Relaxed point defects in AlGa2InO6 (Pna21)

Each is one defect in a periodic cell, named by the atoms that it adds and removes. Nearby atoms may have rearranged, and its site needn't be the most stable one. Unless it was free, the lattice is the bulk crystal's, which may come from another functional.

Ga in place of one O atom (Al8Ga17In8O47, charge -3), loosely relaxed in r2SCAN:
80
Lattice="5.1977 8.6851 0 5.1977 -8.6851 0 5.1977 0 -9.5777" pbc="T T T"
Al 13.672 -1.341 -9.568
Al 8.686 -1.424 -9.543
Al 11.305 5.845 -9.374
O 12.836 -2.708 -8.572
O 10.337 -1.505 -8.594
O 10.385 -4.165 -8.417
O 7.906 -2.764 -8.431
O 7.801 -0.146 -8.354
O 10.227 -7.09 -8.277
O 5.461 -1.498 -8.271
O 12.892 -0.17 -8.315
O 12.817 2.737 -8.297
O 7.744 2.845 -8.271
O 10.298 4.559 -8.214
O 10.353 1.511 -8.068
Ga 6.039 3.037 -7.72
Ga 8.594 1.346 -7.637
Ga 13.739 1.319 -7.646
Ga 11.2 3.061 -7.544
Ga 9.484 -3.056 -7
Ga 12.135 -1.355 -6.965
Ga 6.936 -1.355 -6.922
Ga 9.672 5.569 -6.69
O 11.183 -2.735 -6.259
O 8.811 -4.634 -6.201
O 8.652 7.024 -6.181
O 8.625 -1.662 -6.101
O 6.169 -2.87 -5.997
O 6.093 2.638 -5.949
O 8.514 -7.252 -5.798
O 6.293 -0.013 -5.815
O 11.491 0.018 -5.799
O 8.62 1.411 -5.809
O 8.827 4.204 -5.777
O 11.226 2.859 -5.718
Al 4.461 2.723 -5.142
In 4.397 -0.359 -4.881
In 9.622 -0.332 -4.897
Al 6.964 1.381 -4.787
In 6.998 4.683 -4.799
In 7.318 -4.114 -4.715
Al 12.044 1.391 -4.704
Al 9.547 2.88 -4.733
O 5.177 1.35 -3.913
O 10.378 1.501 -3.783
O 7.991 2.632 -3.76
O 5.269 -4.514 -3.555
O 7.853 0.177 -3.561
O 7.521 -5.984 -3.532
O 2.651 0.19 -3.541
Ga 5.02 4.157 -3.487
O 7.856 -2.604 -3.359
O 5.241 -1.546 -3.414
O 8 6.035 -3.448
O 10.45 -1.098 -3.144
Ga 4.438 -3.065 -2.81
Ga 6.889 -1.187 -2.839
Ga 7.018 7.397 -2.766
Ga 9.585 -2.652 -2.612
Ga 6.12 -5.667 -2.159
Ga 8.654 1.382 -2.23
Ga 3.442 1.336 -2.149
Ga 6.037 3.095 -1.823
O 4.408 -5.923 -1.374
O 1.74 1.547 -1.284
O 7.006 1.596 -1.293
O 6.753 -4.221 -1.063
O 4.109 -0.15 -1.124
O 4.386 -2.89 -0.969
O 6.899 -1.391 -0.996
O 4.369 2.492 -0.955
O 1.808 -1.515 -0.901
O 9.245 -0.001 -0.935
O 6.734 4.439 -0.684
O 4.381 6.051 -0.695
In 5.855 0.382 -0.088
In 3.405 4.148 -0.118
In 3.438 -4.673 -0.042
Al 6.048 -2.871 -0.004
In 0.746 0.251 -0.045
